Relaxed structures: Pnma Ca3SiO(001) on P42/mnm MnF2(100)

1 cell of Ca3SiO(001) on 4 of MnF2(100), with [100] along [001]; the film is strained by +3.2% and −0.8% in the plane and −0.4% along its normal. The learned potential PET-MAD placed the film on the substrate, for up to three pairs of terminations. DFT then relaxed up to 6 Å on each side of the interface, with the rest of the substrate held and the rest of the film rigid, and the same atoms of each slab alone.

The interface (42 Ca, 64 F, 32 Mn, 14 O and 14 Si atoms), relaxed in r2SCAN+rVV10:
166
Lattice="6.5793 0 0 0 9.6708 0 0 0 56" pbc="T T F"
F 0 1.47 6.818
F 3.29 1.47 6.818
F 0 6.305 6.818
F 3.29 6.305 6.818
Mn 1.645 2.418 7.766
Mn 4.934 2.418 7.766
Mn 1.645 7.253 7.766
Mn 4.934 7.253 7.766
F 0 3.366 8.714
F 3.29 3.366 8.714
F 0 8.201 8.714
F 3.29 8.201 8.714
F 1.645 0.948 9.236
F 4.934 0.948 9.236
F 1.645 5.784 9.236
F 4.934 5.784 9.236
Mn 0 0 10.184
Mn 3.29 0 10.184
Mn 0 4.835 10.184
Mn 3.29 4.835 10.184
F 1.645 3.887 11.132
F 4.934 3.887 11.132
F 1.645 8.723 11.132
F 4.934 8.723 11.132
F 0 1.47 11.654
F 3.29 1.47 11.654
F 0 6.305 11.654
F 3.29 6.305 11.654
Mn 1.645 2.418 12.602
Mn 4.934 2.418 12.602
Mn 1.645 7.253 12.602
Mn 4.934 7.253 12.602
F 0 3.366 13.55
F 3.29 3.366 13.55
F 0 8.201 13.55
F 3.29 8.201 13.55
F 1.645 0.948 14.071
F 4.934 0.948 14.071
F 1.645 5.784 14.071
F 4.934 5.784 14.071
Mn 0 0 15.019
Mn 3.29 0 15.019
Mn 0 4.835 15.019
Mn 3.29 4.835 15.019
F 1.645 3.887 15.967
F 4.934 3.887 15.967
F 1.645 8.723 15.967
F 4.934 8.723 15.967
F 0 1.47 16.489
F 3.29 1.47 16.489
F 0 6.305 16.489
F 3.29 6.305 16.489
Mn 1.645 2.418 17.437
Mn 4.934 2.418 17.437
Mn 1.645 7.253 17.437
Mn 4.934 7.253 17.437
F 0 3.366 18.385
F 3.29 3.366 18.385
F 0 8.201 18.385
F 3.29 8.201 18.385
F 1.645 0.948 18.907
F 4.934 0.948 18.907
F 1.645 5.784 18.907
F 4.934 5.784 18.907
Mn 0 0 19.855
Mn 3.29 0 19.855
Mn 0 4.835 19.855
Mn 3.29 4.835 19.855
F 1.601 3.758 20.604
F 1.602 8.58 20.587
F 4.98 3.813 20.733
F 4.981 8.645 20.73
F 6.51 1.454 21.376
F 6.517 6.272 21.392
F 3.335 1.297 21.542
F 3.348 6.121 21.554
Mn 1.586 2.374 22.17
Mn 1.596 7.208 22.164
Mn 5.029 2.597 22.405
Mn 5.026 7.427 22.408
F 3.158 3.623 22.597
F 3.16 8.471 22.59
F 0.237 3.619 23.23
F 0.222 8.447 23.195
F 5.121 1.002 23.798
F 5.123 5.849 23.849
Mn 3.279 0.132 24.047
F 1.732 1.377 24.03
Mn 3.282 4.951 24.044
F 1.788 6.246 24.037
F 4.68 3.395 24.497
F 4.677 8.239 24.487
Mn 6.392 4.606 25.137
Mn 6.381 9.445 25.096
F 2.111 8.863 25.484
F 2.148 4.093 25.56
Ca 3.87 2.5 26.315
Ca 3.845 7.281 26.268
Si 5.32 0.008 27.542
Si 5.375 4.852 27.574
Ca 2.011 9.628 27.627
O 2.196 2.306 27.809
Ca 2.031 4.793 27.754
O 2.198 7.165 27.802
Ca 0.246 2.328 28.94
Ca 0.248 7.284 28.935
Ca 3.544 2.25 29.542
Ca 3.552 7.3 29.527
Ca 5.471 4.799 30.74
O 5.444 2.395 30.905
O 5.445 7.202 30.903
Si 2.116 9.612 30.945
Si 2.182 4.786 30.977
Ca 5.525 9.632 31.086
Ca 0.581 2.551 32.527
Ca 0.581 7.045 32.526
Ca 3.871 2.551 32.62
Ca 3.87 7.045 32.621
Ca 2.18 9.634 34.014
O 2.178 2.379 34.23
Si 5.485 4.798 34.211
O 2.178 7.216 34.229
Si 5.451 9.633 34.248
Ca 2.177 4.798 34.446
Ca 0.486 2.21 35.839
Ca 0.486 7.386 35.838
Ca 3.776 2.209 35.932
Ca 3.775 7.387 35.934
Ca 5.466 4.798 37.327
O 5.468 2.381 37.541
O 5.468 7.215 37.543
Si 2.162 9.633 37.523
Si 2.194 4.797 37.56
Ca 5.471 9.633 37.758
Ca 0.581 2.551 39.153
Ca 3.871 2.551 39.245
Ca 0.581 7.045 39.151
Ca 3.87 7.045 39.246
Ca 2.18 9.634 40.639
Si 5.485 4.798 40.836
O 2.178 2.379 40.855
O 2.178 7.216 40.854
Si 5.451 9.633 40.873
Ca 2.177 4.798 41.071
Ca 0.486 2.21 42.464
Ca 0.486 7.386 42.463
Ca 3.776 2.209 42.557
Ca 3.775 7.387 42.559
Ca 5.396 4.798 44.005
O 5.474 2.361 44.141
O 5.474 7.235 44.141
Si 2.192 9.636 44.135
Si 2.246 4.801 44.159
Ca 5.474 9.633 44.309
Ca 0.734 2.507 45.566
Ca 0.732 7.083 45.567
Ca 4.008 2.418 46.069
Ca 4.006 7.175 46.068
Si 5.638 4.799 47.267
Si 5.599 9.634 47.346
O 2.026 2.4 47.445
O 2.025 7.193 47.445
Ca 2.227 9.633 47.359
Ca 2.315 4.798 47.509
Ca 0.092 2.38 48.663
Ca 0.092 7.22 48.662

The strained slab of Pnma Ca3SiO(001) alone (42 Ca, 14 O and 14 Si atoms), relaxed in r2SCAN+rVV10:
70
Lattice="6.5793 0 0 0 9.6708 0 0 0 35.84" pbc="T T F"
Ca 3.429 2.64 6.786
Ca 3.429 7.463 6.786
Ca 1.221 0.216 7.972
O 1.496 2.62 8.017
O 1.496 7.482 8.017
Ca 1.275 5.051 8.099
Si 4.495 5.051 8.12
Si 4.461 0.216 8.157
Ca 6.099 2.59 9.391
Ca 6.099 7.513 9.39
Ca 2.784 2.53 9.877
Ca 2.784 7.572 9.877
Ca 4.628 5.051 11.157
Si 1.268 0.216 11.293
O 4.624 2.652 11.312
Si 1.321 5.051 11.314
O 4.624 7.45 11.312
Ca 4.681 0.216 11.458
Ca 6.319 2.805 12.907
Ca 6.32 7.298 12.905
Ca 3.03 2.804 13
Ca 3.029 7.298 13
Ca 1.34 0.216 14.394
Si 4.611 0.215 14.627
O 1.338 2.633 14.61
Si 4.644 5.051 14.59
O 1.338 7.47 14.608
Ca 1.336 5.052 14.825
Ca 6.224 2.464 16.219
Ca 6.225 7.639 16.218
Ca 2.936 2.463 16.312
Ca 2.934 7.641 16.314
Ca 4.625 5.052 17.706
Si 1.321 0.216 17.903
O 4.627 2.635 17.921
Si 1.354 5.051 17.94
O 4.627 7.468 17.922
Ca 4.63 0.216 18.138
Ca 6.319 2.805 19.532
Ca 6.32 7.298 19.53
Ca 3.03 2.804 19.625
Ca 3.029 7.298 19.625
Ca 1.34 0.216 21.019
O 1.338 2.633 21.235
Si 4.644 5.051 21.215
O 1.338 7.47 21.233
Si 4.611 0.215 21.252
Ca 1.336 5.052 21.45
Ca 6.224 2.464 22.844
Ca 6.225 7.639 22.843
Ca 2.936 2.463 22.937
Ca 2.934 7.641 22.939
Ca 4.556 5.052 24.385
Si 1.351 0.218 24.514
O 4.633 2.614 24.52
Si 1.405 5.054 24.539
O 4.633 7.488 24.52
Ca 4.633 0.216 24.688
Ca 6.472 2.761 25.946
Ca 6.47 7.336 25.947
Ca 3.168 2.672 26.448
Ca 3.166 7.429 26.448
Si 4.798 5.052 27.646
Ca 1.387 0.216 27.738
Si 4.758 0.217 27.726
O 1.185 2.653 27.824
O 1.185 7.446 27.825
Ca 1.474 5.051 27.889
Ca 5.831 2.634 29.042
Ca 5.831 7.474 29.041

The strained slab of Pnma Ca3SiO(001) alone (42 Ca, 14 O and 14 Si atoms), relaxed in r2SCAN+rVV10:
70
Lattice="6.5793 0 0 0 9.6708 0 0 0 35.84" pbc="T T F"
Ca 3.139 2.638 6.767
Ca 3.139 7.457 6.766
Ca 5.392 0.211 7.928
O 5.088 2.614 7.99
O 5.088 7.482 7.989
Si 2.091 5.048 8.117
Ca 5.325 5.047 8.07
Si 2.118 0.212 8.15
Ca 0.462 2.588 9.432
Ca 0.461 7.507 9.432
Ca 3.785 2.512 9.826
Ca 3.784 7.584 9.825
Ca 1.97 5.048 11.152
Si 5.324 0.212 11.282
O 1.988 2.647 11.312
Si 5.309 5.048 11.297
O 1.988 7.448 11.312
Ca 1.913 0.212 11.461
Ca 3.667 2.801 12.905
Ca 3.668 7.295 12.903
Ca 0.378 2.801 12.998
Ca 0.377 7.295 12.998
Ca 5.267 0.213 14.392
Si 1.958 0.212 14.625
O 5.265 2.629 14.608
Si 1.992 5.048 14.589
O 5.265 7.466 14.606
Ca 5.263 5.048 14.823
Ca 3.572 2.46 16.217
Ca 3.572 7.636 16.216
Ca 0.283 2.459 16.31
Ca 0.282 7.637 16.312
Ca 1.972 5.048 17.704
Si 5.248 0.213 17.901
O 1.975 2.631 17.919
Si 5.281 5.047 17.938
O 1.975 7.465 17.92
Ca 1.978 0.213 18.136
Ca 3.667 2.801 19.53
Ca 3.668 7.295 19.529
Ca 0.378 2.801 19.623
Ca 0.377 7.295 19.623
Ca 5.267 0.213 21.017
O 5.265 2.629 21.233
Si 1.992 5.048 21.214
O 5.265 7.466 21.232
Si 1.958 0.212 21.25
Ca 5.263 5.048 21.449
Ca 3.572 2.46 22.842
Ca 3.572 7.636 22.841
Ca 0.283 2.459 22.935
Ca 0.282 7.637 22.937
Ca 2.062 5.048 24.38
Si 5.224 0.214 24.522
O 1.96 2.613 24.517
Si 5.216 5.051 24.536
O 1.961 7.482 24.517
Ca 1.978 0.213 24.693
Ca 0.172 2.78 25.998
Ca 0.175 7.311 26
Ca 3.484 2.664 26.401
Ca 3.488 7.43 26.396
Si 1.858 0.217 27.723
Si 1.837 5.049 27.655
Ca 5.232 0.212 27.763
O 5.431 2.656 27.847
O 5.432 7.442 27.846
Ca 5.119 5.049 27.936
Ca 0.805 2.631 29.056
Ca 0.808 7.47 29.055

The interface (42 Ca, 64 F, 32 Mn, 14 O and 14 Si atoms), relaxed in r2SCAN+rVV10:
166
Lattice="6.5793 0 0 0 9.6708 0 0 0 56" pbc="T T F"
F 0 1.47 6.77
F 3.29 1.47 6.77
F 0 6.305 6.77
F 3.29 6.305 6.77
Mn 1.645 2.418 7.718
Mn 4.934 2.418 7.718
Mn 1.645 7.253 7.718
Mn 4.934 7.253 7.718
F 0 3.366 8.666
F 3.29 3.366 8.666
F 0 8.201 8.666
F 3.29 8.201 8.666
F 1.645 0.948 9.188
F 4.934 0.948 9.188
F 1.645 5.784 9.188
F 4.934 5.784 9.188
Mn 0 0 10.136
Mn 3.29 0 10.136
Mn 0 4.835 10.136
Mn 3.29 4.835 10.136
F 1.645 3.887 11.084
F 4.934 3.887 11.084
F 1.645 8.723 11.084
F 4.934 8.723 11.084
F 0 1.47 11.605
F 3.29 1.47 11.605
F 0 6.305 11.605
F 3.29 6.305 11.605
Mn 1.645 2.418 12.553
Mn 4.934 2.418 12.553
Mn 1.645 7.253 12.553
Mn 4.934 7.253 12.553
F 0 3.366 13.502
F 3.29 3.366 13.502
F 0 8.201 13.502
F 3.29 8.201 13.502
F 1.645 0.948 14.023
F 4.934 0.948 14.023
F 1.645 5.784 14.023
F 4.934 5.784 14.023
Mn 0 0 14.971
Mn 3.29 0 14.971
Mn 0 4.835 14.971
Mn 3.29 4.835 14.971
F 1.645 3.887 15.919
F 4.934 3.887 15.919
F 1.645 8.723 15.919
F 4.934 8.723 15.919
F 0 1.47 16.441
F 3.29 1.47 16.441
F 0 6.305 16.441
F 3.29 6.305 16.441
Mn 1.645 2.418 17.389
Mn 4.934 2.418 17.389
Mn 1.645 7.253 17.389
Mn 4.934 7.253 17.389
F 0 3.366 18.337
F 3.29 3.366 18.337
F 0 8.201 18.337
F 3.29 8.201 18.337
F 1.645 0.948 18.859
F 4.934 0.948 18.859
F 1.645 5.784 18.859
F 4.934 5.784 18.859
Mn 0 0 19.807
Mn 3.29 0 19.807
Mn 0 4.835 19.807
Mn 3.29 4.835 19.807
F 4.993 3.736 20.505
F 4.875 8.568 20.505
F 1.634 3.867 20.767
F 1.663 8.704 20.76
F 3.162 6.329 21.335
F 0.123 1.486 21.358
F 3.355 1.463 21.371
F 6.538 6.278 21.369
Mn 4.85 7.284 22.133
Mn 5.029 2.485 22.151
Mn 1.81 2.542 22.344
Mn 1.495 7.371 22.342
F 3.694 3.983 22.64
F 6.22 8.764 22.601
F 6.576 3.27 23.336
F 3.319 8.097 23.321
F 1.807 0.863 23.71
F 1.506 5.713 23.766
F 4.736 1.482 24.079
F 5.16 6.31 24.062
Mn 6.485 0.357 24.192
Mn 3.409 5.206 24.267
F 2.241 3.269 24.383
F 1.087 8.13 24.382
Mn 2.783 9.012 25.141
Mn 0.556 4.128 25.185
F 4.815 4.142 25.434
F 5.131 8.934 25.369
Ca 6.461 7.079 25.845
Ca 3.473 2.295 25.878
Si 1.774 0.026 27.362
Si 1.604 4.835 27.38
Ca 5.114 9.567 27.539
O 4.927 2.26 27.593
Ca 4.882 4.728 27.642
O 5.041 7.107 27.59
Ca 3.097 7.287 28.709
Ca 0.256 2.341 28.78
Ca 3.504 2.142 29.247
Ca 6.429 7.151 29.288
Ca 1.739 4.755 30.555
O 1.72 2.358 30.707
O 1.698 7.154 30.698
Si 5.011 9.558 30.733
Si 5.001 4.726 30.774
Ca 1.664 9.581 30.876
Ca 3.396 2.509 32.318
Ca 3.396 7.002 32.317
Ca 0.107 2.508 32.411
Ca 0.106 7.002 32.411
Ca 4.995 9.591 33.805
O 4.993 2.337 34.021
Si 1.721 4.755 34.002
O 4.993 7.174 34.02
Si 1.687 9.59 34.039
Ca 4.992 4.755 34.237
Ca 3.301 2.167 35.63
Ca 3.301 7.343 35.629
Ca 0.012 2.166 35.723
Ca 0.01 7.344 35.725
Ca 1.701 4.755 37.118
O 1.704 2.338 37.332
O 1.704 7.172 37.334
Si 4.977 9.591 37.314
Si 5.009 4.754 37.351
Ca 1.707 9.591 37.549
Ca 3.396 2.509 38.943
Ca 3.396 7.002 38.942
Ca 0.107 2.508 39.036
Ca 0.106 7.002 39.037
Ca 4.995 9.591 40.43
O 4.993 2.337 40.646
Si 1.721 4.755 40.627
O 4.993 7.174 40.645
Si 1.687 9.59 40.664
Ca 4.992 4.755 40.862
Ca 0.012 2.166 42.348
Ca 3.301 2.167 42.255
Ca 3.301 7.343 42.254
Ca 0.01 7.344 42.35
Ca 1.712 4.759 43.783
O 1.713 2.321 43.922
O 1.687 7.189 43.926
Si 4.982 9.598 43.947
Si 5.005 4.753 43.963
Ca 1.708 9.588 44.108
Ca 6.56 2.469 45.43
Ca 3.475 7.059 45.384
Ca 3.306 2.39 45.775
Ca 0.142 7.105 45.832
Si 1.718 4.748 47.079
Si 1.71 9.594 47.132
Ca 5.006 9.596 47.193
O 5.282 2.356 47.286
Ca 4.982 4.748 47.339
O 4.716 7.153 47.273
Ca 0.684 2.325 48.471
Ca 2.75 7.196 48.454

The strained slab of Pnma Ca3SiO(001) alone (42 Ca, 14 O and 14 Si atoms), relaxed in r2SCAN+rVV10:
70
Lattice="6.5793 0 0 0 9.6708 0 0 0 35.84" pbc="T T F"
Ca 2.749 2.48 6.766
Ca 0.671 7.289 6.783
Ca 5.017 0.055 7.926
O 4.723 2.452 7.967
Ca 5.015 4.876 8.048
O 5.288 7.315 7.982
Si 1.713 0.053 8.144
Si 1.718 4.881 8.117
Ca 3.298 7.358 9.414
Ca 0.12 2.411 9.47
Ca 3.456 2.364 9.809
Ca 6.534 7.397 9.852
Ca 1.722 4.885 11.15
Si 5.008 0.056 11.275
O 1.714 2.484 11.32
Si 5.027 4.878 11.289
O 1.746 7.283 11.318
Ca 1.725 0.046 11.459
Ca 3.418 2.637 12.905
Ca 3.419 7.13 12.904
Ca 0.13 2.636 12.998
Ca 0.128 7.13 12.999
Ca 5.018 0.048 14.392
Si 1.71 0.047 14.626
O 5.016 2.465 14.608
Si 1.744 4.883 14.589
O 5.016 7.302 14.607
Ca 5.015 4.883 14.824
Ca 3.323 2.295 16.217
Ca 3.324 7.471 16.216
Ca 0.035 2.294 16.31
Ca 0.033 7.472 16.312
Ca 1.724 4.883 17.705
Si 5 0.048 17.902
O 1.727 2.466 17.919
Si 5.032 4.882 17.938
O 1.727 7.3 17.921
Ca 1.73 0.048 18.136
Ca 3.418 2.637 19.531
Ca 3.419 7.13 19.529
Ca 0.13 2.636 19.623
Ca 0.128 7.13 19.624
Ca 5.018 0.048 21.017
O 5.016 2.465 21.234
Si 1.744 4.883 21.214
O 5.016 7.302 21.232
Si 1.71 0.047 21.251
Ca 5.015 4.883 21.449
Ca 3.323 2.295 22.843
Ca 3.324 7.471 22.842
Ca 0.035 2.294 22.936
Ca 0.033 7.472 22.937
Ca 1.735 4.887 24.371
Si 5.005 0.055 24.534
O 1.736 2.449 24.509
O 1.71 7.317 24.514
Si 5.027 4.881 24.55
Ca 1.731 0.045 24.695
Ca 0.003 2.597 26.017
Ca 3.498 7.187 25.971
Ca 3.329 2.519 26.362
Ca 0.165 7.233 26.419
Si 1.733 0.051 27.719
Si 1.741 4.876 27.667
Ca 5.029 0.054 27.78
O 5.304 2.484 27.873
Ca 5.005 4.877 27.926
O 4.739 7.281 27.861
Ca 2.773 7.324 29.041
Ca 0.707 2.453 29.058
